Relaxed surfaces of NiGeO3 (R-3)

Miller indices refer to the conventional cell with roughly a = 4.9 Å, c = 13.6 Å. A slab's termination, or an adsorbate's site, needn't be the most stable one. Unless it was free, the lattice is the bulk crystal's, which may come from another functional.

A (01-12) slab (12 Ge, 12 Ni and 36 O atoms), relaxed in r2SCAN+U:
60
Lattice="4.9288 0 0 0 10.7834 0 0 0 23.6069" pbc="T T F"
O 1.878 0.326 7.006
O 1.878 5.718 7.006
O 0.89 3.14 7.19
O 0.89 8.532 7.19
Ni 0.183 1.211 7.445
Ni 0.183 6.602 7.445
Ge 2.372 4.103 7.613
Ge 2.372 9.495 7.613
O 3.449 2.624 8.032
O 3.449 8.016 8.032
O 4.021 5.043 8.155
O 4.021 10.435 8.155
Ge 4.926 3.568 8.837
Ge 4.926 8.96 8.837
Ni 2.513 1.023 8.892
Ni 2.513 6.414 8.892
O 1.627 4.417 9.282
O 1.627 9.809 9.282
O 0.672 1.81 9.365
O 0.672 7.202 9.365
O 4.243 3.526 10.579
O 4.243 8.917 10.58
O 3.297 0.952 10.78
O 3.297 6.343 10.78
Ge 0.001 1.778 11.099
Ni 2.474 4.392 11.078
Ge 0.001 7.169 11.099
Ni 2.474 9.784 11.078
O 0.969 0.348 11.784
O 1.495 2.791 11.823
O 0.969 5.74 11.784
O 1.495 8.183 11.823
Ge 2.464 1.361 12.508
Ni 4.919 4.139 12.529
Ge 2.464 6.753 12.508
Ni 4.919 9.53 12.529
O 4.096 2.187 12.827
O 4.096 7.579 12.827
O 3.15 5.005 13.027
O 3.15 10.396 13.027
O 1.792 1.328 14.242
O 1.792 6.72 14.242
O 0.837 4.113 14.325
O 0.837 9.505 14.325
Ni 4.88 2.116 14.715
Ni 4.88 7.508 14.715
Ge 2.467 4.962 14.77
Ge 2.467 10.354 14.77
O 3.372 3.487 15.452
O 3.372 8.879 15.452
O 3.945 0.515 15.575
O 3.945 5.906 15.575
Ge 0.092 4.427 15.994
Ge 0.092 9.819 15.994
Ni 2.281 1.928 16.162
Ni 2.281 7.32 16.162
O 1.575 -0.001 16.417
O 1.575 5.391 16.417
O 0.586 2.813 16.601
O 0.586 8.204 16.601

A (2-1-13) slab (20 Ge, 20 Ni and 60 O atoms), relaxed in r2SCAN+U:
100
Lattice="8.537 0 0 -2.8457 10.4011 0 0 0 24.5461" pbc="T T F"
Ni 5.542 0.055 7.36
Ni 4.119 5.255 7.36
O 4.156 3.365 7.521
O 2.733 8.565 7.521
O 7.381 3.309 7.664
O 5.958 8.509 7.664
O 1.476 0.937 7.807
O 1.39 3.343 7.846
O 0.054 6.138 7.807
O -0.033 8.543 7.846
Ge 0.015 2.022 8.009
Ge -1.408 7.222 8.009
Ge 2.834 2.285 8.127
Ge 1.411 7.486 8.127
O 7.225 0.605 8.2
O 4.048 0.799 8.21
O 5.802 5.805 8.2
O 2.625 6 8.21
Ni 5.793 3.641 8.783
Ni 4.37 8.842 8.783
Ni 0.056 4.475 8.944
Ni -1.367 9.676 8.944
O -0.098 2.173 9.836
O -1.52 7.373 9.836
O 2.992 2.208 9.944
O 1.569 7.408 9.944
O 5.631 2.074 10.028
O 4.208 7.274 10.028
Ge 4.249 0.707 10.055
Ge 2.827 5.908 10.055
Ge 7.109 0.935 10.187
O 4.325 4.79 10.151
Ge 5.687 6.135 10.187
O 2.902 9.991 10.151
O 6.96 4.699 10.285
O 5.537 9.899 10.285
O 1.482 4.707 10.443
O 0.059 9.908 10.443
Ni 1.396 2.651 11.075
Ni -0.026 7.852 11.075
Ni 4.269 3.152 11.328
Ni 2.846 8.352 11.328
O 4.168 1.088 11.948
O 2.745 6.289 11.947
O 7.278 0.941 12.042
O 5.855 6.142 12.042
O 1.334 0.932 12.179
Ge 7.13 4.69 12.152
O -0.089 6.132 12.179
Ge 5.707 9.89 12.152
O 0.089 3.63 12.367
Ge 1.407 5.073 12.394
O -1.334 8.831 12.367
Ge -0.016 10.273 12.394
O 2.682 3.621 12.504
O 1.259 8.821 12.504
O 5.792 3.474 12.599
O 4.369 8.674 12.599
Ni 5.691 1.41 13.218
Ni 4.268 6.611 13.218
Ni 0.026 1.911 13.471
Ni -1.396 7.111 13.471
O 7.055 5.055 14.103
O 5.632 10.256 14.103
O 1.577 5.064 14.261
O 0.154 10.264 14.261
Ge 2.85 3.627 14.36
O 4.212 4.972 14.395
Ge 1.428 8.828 14.36
O 2.79 10.173 14.395
O 4.329 2.488 14.518
Ge 5.71 3.855 14.491
O 2.906 7.689 14.518
Ge 4.288 9.056 14.491
O 6.968 2.354 14.602
O 5.545 7.555 14.602
O 1.52 2.389 14.71
O 0.098 7.59 14.71
Ni 1.367 0.087 15.602
Ni -0.056 5.287 15.602
Ni 4.167 0.921 15.763
Ni 2.744 6.121 15.763
O 5.912 3.763 16.336
O 2.735 3.957 16.346
O 4.489 8.963 16.336
O 1.312 9.158 16.346
Ge 7.126 2.277 16.419
Ge 5.703 7.477 16.419
Ge 1.408 2.54 16.537
Ge -0.015 7.741 16.537
O 0.033 1.219 16.7
O -0.054 3.625 16.739
O -1.39 6.42 16.7
O -1.476 8.825 16.739
O 2.579 1.253 16.882
O 1.156 6.454 16.882
O 5.804 1.197 17.025
O 4.381 6.398 17.025
Ni 4.418 4.507 17.186
Ni 2.995 9.708 17.186

A (4-2-23) slab (20 Ge, 20 Ni and 60 O atoms), relaxed in r2SCAN+U:
100
Lattice="8.537 0 0 1.4228 9.4849 0 0 0 26.0056" pbc="T T F"
O 8.335 3.848 6.857
O 3.024 4.126 7.156
O 5.562 4.176 7.335
Ni 1.229 0.845 7.528
Ge 4.223 2.9 7.7
Ge 7.042 3.138 7.75
O 5.688 1.79 7.75
Ni 1.265 4.453 7.93
O 2.772 8.518 8.128
O 2.931 1.576 8.217
O 8.24 1.601 8.275
O 5.998 8.468 8.301
Ni 4.242 5.357 8.355
O 8.529 8.442 8.43
Ge 7.151 7.248 8.926
O 8.624 6.079 8.998
Ge 1.478 7.578 8.958
Ni 5.755 0.398 9.238
O 2.658 6.127 9.312
Ni 4.39 9.071 9.278
O 4.135 3.492 9.465
O 5.796 6.035 9.487
O 1.33 3.4 9.645
O 7.24 3.479 9.557
Ge 8.495 2.049 10.013
Ge 2.811 2.337 10.091
O 1.482 1.011 10.379
O 4.112 0.976 10.501
Ni 5.678 4.154 10.583
Ni 8.551 4.754 10.625
O 7.156 0.964 10.688
O 1.59 7.891 10.742
O 7.062 7.879 10.659
O 4.201 7.829 10.859
Ge 2.845 6.454 11.167
Ge 5.694 6.803 11.289
O 4.339 5.437 11.59
O 6.952 5.387 11.737
O 8.432 2.859 11.761
O 1.514 5.37 11.846
Ni 8.531 8.603 11.762
O 3.001 2.774 11.891
Ni 2.859 9.145 11.882
O 5.587 2.772 12.056
Ge 4.267 1.373 12.334
Ge 7.093 1.769 12.462
O 5.761 0.383 12.79
O 8.372 0.362 12.914
Ni 1.424 3.51 12.912
O 2.752 7.267 12.947
O 2.939 0.297 13.059
Ni 4.267 4.054 13.093
O 5.856 7.202 13.091
O 8.467 7.181 13.215
Ge 7.135 5.795 13.544
Ge 1.424 6.191 13.671
O 8.641 4.792 13.95
O 2.691 4.79 14.114
Ni 4.255 7.904 14.124
O 4.177 2.194 14.16
O 5.796 4.705 14.245
Ni 7.12 8.446 14.243
O 7.276 2.177 14.268
O 1.352 2.127 14.416
Ge 8.534 0.761 14.717
Ge 2.846 1.11 14.838
O 2.913 9.22 15.147
O 7.072 6.6 15.318
O 5.524 9.158 15.263
O 8.589 9.17 15.347
Ni 5.677 2.81 15.38
Ni 8.55 3.41 15.422
O 1.579 6.588 15.504
O 4.209 6.553 15.626
Ge 2.88 5.227 15.914
Ge 5.734 5.515 15.993
O 6.988 4.085 16.448
O 4.361 4.164 16.36
O 8.433 1.529 16.519
O 1.557 4.071 16.54
O 3.033 1.437 16.694
Ni 2.724 7.978 16.727
Ni 8.473 7.166 16.768
O 5.605 1.485 17.007
Ge 5.636 9.471 17.048
Ge 7.077 0.315 17.08
O 7.122 8.607 17.576
Ni 1.449 2.207 17.651
O 5.989 5.963 17.731
O 9.654 8.581 17.704
O 2.761 5.988 17.789
O 4.343 8.531 17.878
Ni 4.426 3.111 18.076
Ge 7.187 4.426 18.256
Ge 1.469 4.664 18.306
O 8.541 5.774 18.255
Ni 4.463 6.719 18.478
O 8.666 3.388 18.671
O 2.667 3.438 18.85
O 5.893 3.716 19.149

A (11-20) slab (20 Ge, 20 Ni and 60 O atoms), relaxed in r2SCAN+U:
100
Lattice="8.537 0 0 -2.8457 9.1592 0 0 0 25.7699" pbc="T T F"
O 4.139 3.111 6.938
O -1.552 7.691 6.938
O 7.355 3.394 7.175
O 1.664 7.973 7.175
O 1.347 3.429 7.325
O 4.193 8.009 7.325
Ni 5.609 3.971 7.83
Ni -0.082 8.551 7.83
Ni 5.655 0.315 8.002
Ge 0.008 2.331 8.02
Ge 2.855 2.612 7.968
Ni -0.036 4.895 8.002
Ge 2.854 6.911 8.02
Ge 5.701 7.191 7.968
O 1.492 1.224 8.379
O 4.338 5.804 8.379
O 4.041 1.202 8.795
O -1.65 5.781 8.795
O 7.226 1.287 8.887
O 1.534 5.867 8.887
O -0.067 3.394 9.558
O 3.006 3.367 9.637
O 5.852 7.946 9.637
O 2.779 7.974 9.558
O 5.596 3.346 9.744
O -0.095 7.925 9.744
Ni 1.439 0.31 10.337
Ni 4.284 4.89 10.337
Ge 4.254 2.08 10.406
Ge 7.099 2.492 10.442
Ge -1.437 6.659 10.406
Ge 1.408 7.072 10.442
Ni 1.446 4.323 10.462
Ni 4.292 8.903 10.462
O 5.778 1.243 11.095
O 0.086 5.823 11.095
O -0.154 1.25 11.232
O 2.691 5.83 11.232
O 2.919 1.228 11.372
O 5.764 5.807 11.372
O 4.172 3.338 11.915
O -1.519 7.917 11.915
O 7.281 3.351 12.074
O 1.59 7.93 12.074
O 1.345 3.356 12.232
O 4.191 7.935 12.232
Ni 5.704 0.299 12.899
Ge 0.002 2.102 12.889
Ge 2.844 2.477 12.881
Ni 5.678 4.28 12.871
Ni 0.013 4.879 12.899
Ge 2.847 6.682 12.889
Ge 5.69 7.057 12.881
Ni -0.013 8.86 12.871
O 1.5 1.224 13.538
O 4.346 5.803 13.538
O 4.101 1.229 13.696
O -1.59 5.808 13.696
O 7.21 1.242 13.855
O 1.519 5.821 13.855
O -0.073 3.352 14.398
O 2.773 7.932 14.398
O 3 3.329 14.538
O 5.846 7.909 14.538
O 5.605 3.337 14.675
O -0.086 7.916 14.675
Ni 1.4 0.256 15.308
Ge 4.283 2.087 15.328
Ni 4.245 4.836 15.308
Ge -1.408 6.667 15.328
Ge 7.128 2.5 15.363
Ni 1.407 4.269 15.433
Ge 1.437 7.08 15.363
Ni 4.253 8.849 15.433
O 5.786 1.234 16.026
O 0.095 5.814 16.026
O -0.16 1.213 16.133
O 2.685 5.792 16.133
O 2.913 1.185 16.212
O 5.758 5.765 16.212
O 4.157 3.292 16.883
O -1.534 7.872 16.883
O 7.342 3.378 16.975
O 1.65 7.958 16.975
O 1.353 3.355 17.391
O 4.199 7.935 17.391
Ge -0.009 1.968 17.802
Ge 2.837 2.248 17.75
Ni 5.727 4.265 17.768
Ge 2.836 6.548 17.802
Ge 5.683 6.828 17.75
Ni 0.036 8.844 17.768
Ni 5.774 0.608 17.94
Ni 0.082 5.188 17.94
O 1.498 1.15 18.445
O 4.344 5.73 18.445
O 4.028 1.186 18.595
O -1.664 5.766 18.595
O 7.243 1.468 18.832
O 1.552 6.048 18.832

A (02-21) slab (12 Ge, 12 Ni and 36 O atoms), relaxed in r2SCAN+U:
60
Lattice="4.9288 0 0 -2.4644 9.269 0 0 0 26.1534" pbc="T T F"
O 1.443 5.872 6.943
O -0.539 3.493 7.056
Ni 2.679 4.33 7.22
O -1.087 8.082 7.209
Ge 2.544 7.077 7.627
O 3.32 1.199 8.185
Ge -0.107 2.215 8.254
O 1.55 3.272 8.434
Ni 0.214 4.888 8.44
O 3.295 5.715 8.685
Ni -0.112 8.723 8.865
O 1.697 7.745 9.083
O 0.934 1.007 9.221
Ge 2.467 2.145 9.61
O 4.076 3.123 9.663
O 0.871 5.481 10.267
Ge 2.489 6.363 10.294
O -0.984 7.6 10.471
Ni 2.427 9.125 10.617
O 3.098 0.752 10.742
O 1.782 2.825 11.212
Ni 0.016 3.802 11.303
O 3.453 5.325 11.458
Ge 0.002 6.555 11.694
O 1.635 7.426 11.664
Ge 2.459 1.408 12.349
O 0.811 0.536 12.367
O 3.962 2.641 12.63
Ni 2.469 4.137 12.782
O 0.683 5.104 12.844
O -0.685 7.162 13.31
Ni 2.459 8.129 13.373
O 3.43 0.356 13.525
Ge 0.004 1.589 13.806
O 1.652 2.461 13.787
O 3.293 4.84 14.49
Ge -0.003 5.711 14.46
O 1.474 6.941 14.697
O 0.681 0.172 14.943
Ni -0.017 8.464 14.852
O 4.294 2.245 15.412
Ni 2.501 3.141 15.537
O 0.982 4.666 15.684
Ge 2.439 5.903 15.861
O -0.873 6.785 15.887
Ge -0.004 0.852 16.544
O 0.851 9.143 16.492
O 1.529 1.99 16.933
O 3.231 4.521 17.071
Ni 0.111 3.543 17.29
O 1.632 6.551 17.47
Ni -0.216 7.378 17.715
O -1.552 8.995 17.72
Ge 2.57 0.782 17.9
O 4.071 1.799 17.969
Ge 2.384 5.19 18.527
O 1.086 4.184 18.945
Ni 2.248 7.936 18.934
O 0.537 8.774 19.099
O -1.444 6.395 19.212

A (01-15) slab (20 Ge, 20 Ni and 60 O atoms), relaxed in r2SCAN+U:
100
Lattice="4.9288 0 0 0 16.9214 0 0 0 25.0847" pbc="T T F"
O 2.815 0.936 6.915
O 0.351 9.397 6.915
O 1.703 4.046 7.167
O 4.167 12.507 7.167
Ni 2.498 5.777 7.451
Ni 0.034 14.237 7.451
Ge 2.581 2.571 7.622
Ge 0.117 11.031 7.622
O 3.31 7.578 7.86
O 0.846 16.039 7.86
O 4.182 3.122 8.036
O 1.717 11.583 8.036
O 0.954 6.685 8.366
Ge 4.904 8.343 8.377
O 3.419 15.146 8.366
Ge 2.439 16.803 8.377
Ni 0.08 4.83 8.507
Ni 2.544 13.291 8.507
O 1.745 1.704 8.985
O 4.21 10.165 8.985
O 3.184 5.484 9.306
O 0.72 13.945 9.306
O 3.943 0.422 9.529
O 1.478 8.883 9.529
Ni 4.89 2.219 9.643
Ge 2.502 7.349 9.574
Ni 2.426 10.68 9.643
Ge 0.037 15.809 9.574
O 0.842 4.121 10.211
O 4.121 7.936 10.221
O 3.307 12.582 10.211
O 1.657 16.397 10.221
Ni 2.453 1.325 10.862
O 3.417 3.138 10.878
Ge 2.468 4.739 10.862
Ni 4.918 9.786 10.862
O 0.952 11.599 10.878
Ge 0.004 13.199 10.862
O 1.798 6.54 11.104
O 4.263 15.001 11.104
O 0.663 1.924 11.614
O 3.127 10.385 11.614
Ge 4.925 3.737 11.935
Ni 0.005 7.097 11.873
Ge 2.46 12.198 11.935
Ni 2.47 15.558 11.873
O 3.959 5.335 11.95
O 1.494 13.795 11.95
O 3.308 0.495 12.507
O 0.844 8.956 12.507
O 1.621 4.376 12.577
O 4.085 12.837 12.577
Ge 0.004 1.135 13.15
O 3.434 7.998 13.135
Ge 2.469 9.595 13.15
O 0.97 16.458 13.135
Ni 2.459 6.235 13.212
Ni 4.923 14.696 13.212
O 4.266 2.947 13.471
O 1.801 11.408 13.471
O 0.666 6.792 13.981
O 3.131 15.253 13.981
Ge 2.461 0.133 14.223
O 1.512 1.733 14.207
Ni 2.475 3.546 14.223
Ge 4.925 8.594 14.223
O 3.977 10.194 14.207
Ni 0.011 12.007 14.223
O 4.087 0.75 14.873
O 3.272 5.396 14.864
O 1.622 9.211 14.873
O 0.807 13.857 14.864
Ni 0.039 2.652 15.441
Ni 2.503 11.113 15.441
Ge 4.892 5.984 15.51
Ge 2.427 14.444 15.51
O 0.986 4.449 15.556
O 3.451 12.91 15.556
O 4.209 7.848 15.779
O 1.745 16.309 15.779
O 3.184 3.168 16.099
O 0.719 11.628 16.099
Ni 4.849 0.041 16.577
Ni 2.384 8.502 16.577
Ge 2.49 4.99 16.707
O 1.51 6.647 16.719
Ge 0.025 13.45 16.707
O 3.974 15.108 16.719
O 0.747 1.749 17.048
O 3.211 10.21 17.048
O 4.083 5.754 17.225
O 1.619 14.215 17.225
Ge 2.348 2.301 17.463
Ge 4.812 10.762 17.463
Ni 4.895 7.556 17.634
Ni 2.43 16.016 17.634
O 3.226 0.826 17.917
O 0.761 9.286 17.917
O 2.114 3.935 18.17
O 4.578 12.396 18.17

A (10-11) slab (12 Ge, 12 Ni and 36 O atoms), relaxed in r2SCAN+U:
60
Lattice="4.9288 0 0 0 9.591 0 0 0 25.8054" pbc="T T F"
O 3.738 3.276 6.788
O 1.274 8.072 6.788
O 1.224 1.355 7.557
Ge 2.43 2.622 7.647
O 3.688 6.15 7.557
Ge 4.894 7.418 7.647
Ni 4.675 4.48 8.018
Ni 2.21 9.275 8.018
O 1.647 3.994 8.567
O 4.111 8.79 8.567
O 3.192 2.004 9.201
O 0.728 6.799 9.201
Ni 0.044 1.107 9.315
Ni 2.509 5.903 9.315
O 3.922 4.473 9.927
O 1.458 9.268 9.927
Ge 2.451 3.271 10.313
Ge 4.915 8.066 10.313
O 0.813 2.475 10.662
O 3.277 7.27 10.662
O 4.086 0.026 11.061
O 1.622 4.822 11.061
Ge 4.916 4.063 11.48
Ge 2.451 8.859 11.48
O 3.432 2.859 11.815
O 0.967 7.655 11.815
Ni 4.928 1.405 12.283
Ni 2.463 6.201 12.283
O 1.791 0.538 12.657
O 4.256 5.334 12.657
O 0.673 3.261 13.149
O 3.137 8.057 13.149
Ni 2.466 2.394 13.522
Ni 0.001 7.19 13.522
O 3.961 0.94 13.991
O 1.497 5.736 13.991
Ge 0.013 4.532 14.325
Ge 2.478 9.327 14.325
O 3.307 3.773 14.745
O 0.842 8.568 14.745
O 1.651 1.325 15.143
O 4.116 6.12 15.143
Ge 0.013 0.528 15.492
Ge 2.478 5.324 15.492
O 1.007 4.122 15.879
O 3.471 8.918 15.879
Ni 2.42 2.692 16.491
Ni 4.884 7.488 16.491
O 4.201 1.795 16.604
O 1.737 6.591 16.604
O 3.282 4.6 17.238
O 0.817 9.396 17.238
Ni 0.254 4.115 17.788
Ni 2.718 8.911 17.787
Ge 0.035 1.177 18.159
O 1.24 2.445 18.248
Ge 2.499 5.973 18.159
O 3.705 7.24 18.248
O 3.655 0.523 19.017
O 1.191 5.319 19.017

A (20-25) slab (16 Ge, 16 Ni and 48 O atoms), relaxed in r2SCAN+U:
80
Lattice="4.9288 0 0 -2.4644 11.5975 0 0 0 28.0525" pbc="T T F"
O 3.135 2.885 7.007
O -0.961 5.488 7.079
Ni -0.18 2.236 7.731
Ge 2.641 4.404 7.726
O 1.664 6.103 7.931
O 0.902 3.782 8.315
Ge 0.065 5.51 8.517
O 1.312 0.758 8.611
Ni 2.483 7.699 8.678
O -1.872 9.67 8.729
O -0.624 7.163 9.253
O 3.488 4.471 9.369
Ge -2.386 11.247 9.423
O 4.049 1.503 9.475
Ni -0.115 9.121 9.487
O 0.806 10.818 9.874
Ge 2.417 0.98 10.103
Ni 0.002 3.296 10.237
O 0.699 5.331 10.417
O 1.504 7.987 10.393
O 1.776 2.548 10.864
Ni 2.467 4.622 11.047
O -1.482 11.482 10.979
Ge 0.018 6.894 11.074
O -0.806 8.675 11.349
O 3.302 6.346 11.736
O 3.15 0.783 12.003
O 3.968 3.428 12.018
Ge 2.471 8.086 11.986
Ni -0.003 10.412 12.008
O 1.792 9.698 12.617
Ni -0.011 0.116 12.728
Ge 2.476 2.375 12.675
O 0.978 7.039 12.659
O 1.642 4.137 12.942
O 0.845 1.811 13.381
Ge 0.006 3.548 13.598
Ni 2.466 5.859 13.641
O 3.129 7.931 13.797
O -0.971 10.592 13.774
O 3.436 2.5 14.279
O -0.665 5.161 14.255
Ni -0.001 7.233 14.411
Ge 2.458 9.543 14.455
O 1.619 11.281 14.671
O 0.823 8.955 15.11
Ni 0.011 1.378 15.324
O 0.673 3.394 15.436
O 1.486 6.053 15.394
Ge -0.011 10.717 15.377
O 1.779 0.711 16.049
Ni 2.467 2.68 16.044
O -1.503 9.664 16.035
Ge -0.007 5.006 16.066
O -0.837 6.746 16.316
O 3.27 4.417 16.703
Ge 2.446 6.198 16.978
Ni -0.003 8.47 17.006
O 3.946 1.61 17.074
O 0.688 10.544 17.188
O 1.766 7.761 17.636
O 0.96 5.105 17.659
Ni 2.462 9.796 17.815
Ge 2.512 0.514 17.949
O 1.658 2.274 18.178
Ge -0.079 1.845 18.629
Ni 2.579 3.971 18.565
O -1.584 11.589 18.577
O -1.023 8.621 18.684
O 3.088 5.929 18.799
O -0.592 3.422 19.323
O 3.617 0.736 19.442
Ni -0.018 5.393 19.375
Ge 2.399 7.582 19.536
O 1.563 9.31 19.738
O 0.801 6.989 20.121
Ge -0.177 8.688 20.326
Ni -2.284 10.856 20.322
O -1.503 7.604 20.973
O -0.671 10.207 21.045

A (02-27) slab (16 Ge, 16 Ni and 48 O atoms), relaxed in r2SCAN+U:
80
Lattice="4.9288 0 0 2.4644 13.531 0 0 0 25.4979" pbc="T T F"
O 1.687 8.484 7.188
Ni 2.532 10.19 7.209
O 3.362 12.01 7.296
O 2.833 5.392 7.434
O 1.851 1.039 7.776
Ge 2.575 7.099 7.877
O 5.897 11.281 7.976
Ge 4.84 12.877 7.965
O 4.171 7.73 8.188
Ni 5.088 1.849 8.425
Ni 5.02 9.456 8.391
O 4.018 0.084 8.686
O 0.877 3.764 8.668
Ge 2.461 4.569 9.044
O 3.176 10.238 9.09
Ge 2.481 12.069 9.058
O 3.483 2.99 9.315
O 1.738 6.488 9.356
O 4.108 12.749 9.656
Ni 2.512 1.282 9.792
Ni 4.887 7.09 9.929
O 3.942 5.319 10.114
O 5.768 9.068 10.187
O 0.683 1.885 10.432
Ge 4.957 3.773 10.356
O 6.713 11.584 10.688
Ge 2.462 9.761 10.763
O 1.646 4.471 10.942
O 3.414 8.198 11.004
Ni 2.451 6.397 11.256
Ni 4.942 12.275 11.415
O 3.297 0.692 11.599
O 3.953 10.54 11.714
O 5.597 7.139 11.913
Ge 4.92 8.968 11.949
O 4.256 3.234 12.04
Ge 4.932 1.417 12.096
O 3.432 13.382 12.429
O 6.541 9.707 12.483
Ni 2.466 3.924 12.68
Ni 2.463 11.66 12.819
O 3.316 5.877 13.016
O 1.496 2.202 13.07
Ge 2.461 0.635 13.403
O 5.601 12.35 13.459
Ge 4.937 6.616 13.55
O 4.261 8.445 13.586
O 0.975 5.044 13.785
O 4.096 1.361 13.9
Ni 4.916 3.309 14.084
Ni 2.478 9.187 14.243
O 1.515 7.386 14.495
O 3.282 11.113 14.557
Ge 2.467 5.823 14.736
O 3.144 4 14.811
O 1.781 0.167 15.067
Ge 4.9 11.811 15.143
O 4.089 6.516 15.312
O 5.916 10.264 15.385
Ni 4.971 8.494 15.571
Ni 4.882 0.771 15.707
O 0.821 2.835 15.843
O 3.19 9.096 16.143
O 6.374 12.594 16.184
Ge 2.448 3.514 16.441
O 1.753 5.346 16.409
Ge 2.468 11.015 16.455
O 3.375 1.968 16.813
O 4.052 11.82 16.831
Ni 2.305 0.204 17.074
Ni 4.837 6.127 17.108
O 5.687 7.854 17.311
Ge 5.017 2.706 17.534
O 3.96 4.303 17.523
Ge 2.354 8.485 17.622
O 0.613 1.014 17.723
O 2.095 10.191 18.065
O 1.566 3.574 18.203
Ni 2.397 5.393 18.29
O 3.242 7.099 18.311

A (11-23) slab (20 Ge, 20 Ni and 60 O atoms), relaxed in r2SCAN+U:
100
Lattice="8.537 0 0 -2.8457 10.4011 0 0 0 25.364" pbc="T T F"
O 4.445 5.255 6.833
O -0.886 5.066 7.143
O 1.612 4.926 7.307
Ni 0.147 6.817 7.258
O -0.084 10.148 7.322
Ni 6.01 6.108 7.452
O -1.552 7.869 7.481
O 1.627 8.022 7.623
Ge 3.224 4.958 7.969
Ge 1.306 9.651 8.319
Ge 0.187 4.433 8.458
Ge -1.319 9.367 8.451
O 1.265 0.742 9.121
O 4.454 0.921 9.14
Ni 5.745 2.622 9.308
O 4.066 3.859 9.314
O 0.047 6.078 9.309
O 3.119 6.208 9.288
O 1.368 3.522 9.43
O 5.658 6.193 9.443
Ni 4.314 7.848 9.42
O 7.012 1.032 9.455
Ni 2.723 2.038 9.479
O 7.219 3.953 9.617
Ni 1.503 7.391 9.62
O 0.093 8.964 9.588
O 2.746 9.101 9.566
O 5.756 9.117 9.627
Ge -0.024 0.526 10.372
Ge -1.398 5.695 10.444
Ge 5.73 0.227 10.574
Ge 4.278 5.347 10.57
O 5.56 2.03 11.289
Ni 1.377 3.718 11.411
O 4.213 7.164 11.354
O 0.154 2.005 11.499
O -1.253 7.231 11.499
O 2.756 2.097 11.561
O 5.75 4.87 11.568
O 1.354 7.339 11.629
Ni 0.016 9.001 11.552
O 4.36 10.12 11.605
Ni 7.114 3.236 11.735
O -0.189 4.973 11.759
O 2.919 5.038 11.773
Ni 5.71 8.489 11.762
O -1.591 10.174 11.755
O 1.534 10.302 11.828
Ge 4.262 1.673 12.584
Ge 2.85 6.853 12.586
Ge 1.428 1.303 12.778
Ge -0.005 6.524 12.776
O 1.311 3.075 13.534
O 4.436 3.203 13.607
Ni 5.671 4.888 13.6
O -0.074 8.339 13.59
O 3.034 8.404 13.604
Ni 4.268 10.141 13.628
O 1.491 6.038 13.733
O 2.935 0.878 13.802
O 7.021 3.256 13.758
Ni 2.829 4.375 13.81
O 5.632 8.506 13.795
O 5.537 0.97 13.863
O 4.098 6.145 13.863
O -1.368 6.212 14.008
Ni 1.469 9.659 13.951
O 0.131 0.946 14.074
Ge -0.039 2.749 14.788
Ge -1.433 8.029 14.793
Ge 4.243 7.682 14.918
Ge 5.714 2.449 14.99
O 5.625 4.26 15.736
Ni 1.342 5.986 15.743
O 4.164 9.424 15.746
O 0.099 4.275 15.796
O 2.752 4.412 15.775
Ni 2.968 0.937 15.884
O 7.216 1.943 15.908
Ni -1.469 5.529 15.942
O 5.724 7.184 15.92
O 1.477 9.855 15.932
O -1.22 9.517 16.048
Ni -0.054 0.354 16.055
O -0.274 7.168 16.074
O 2.798 7.299 16.054
O 1.236 2.055 16.222
O 4.426 2.233 16.241
Ge 4.164 4.009 16.912
Ge 2.659 8.944 16.905
Ge 1.539 3.726 17.044
Ge -0.379 8.418 17.393
O 1.218 5.355 17.74
O 4.397 5.507 17.881
Ni 5.372 7.269 17.91
O 2.929 3.229 18.041
Ni 2.697 6.56 18.104
O 1.234 8.451 18.055
O 3.731 8.311 18.219
O -1.6 8.122 18.529
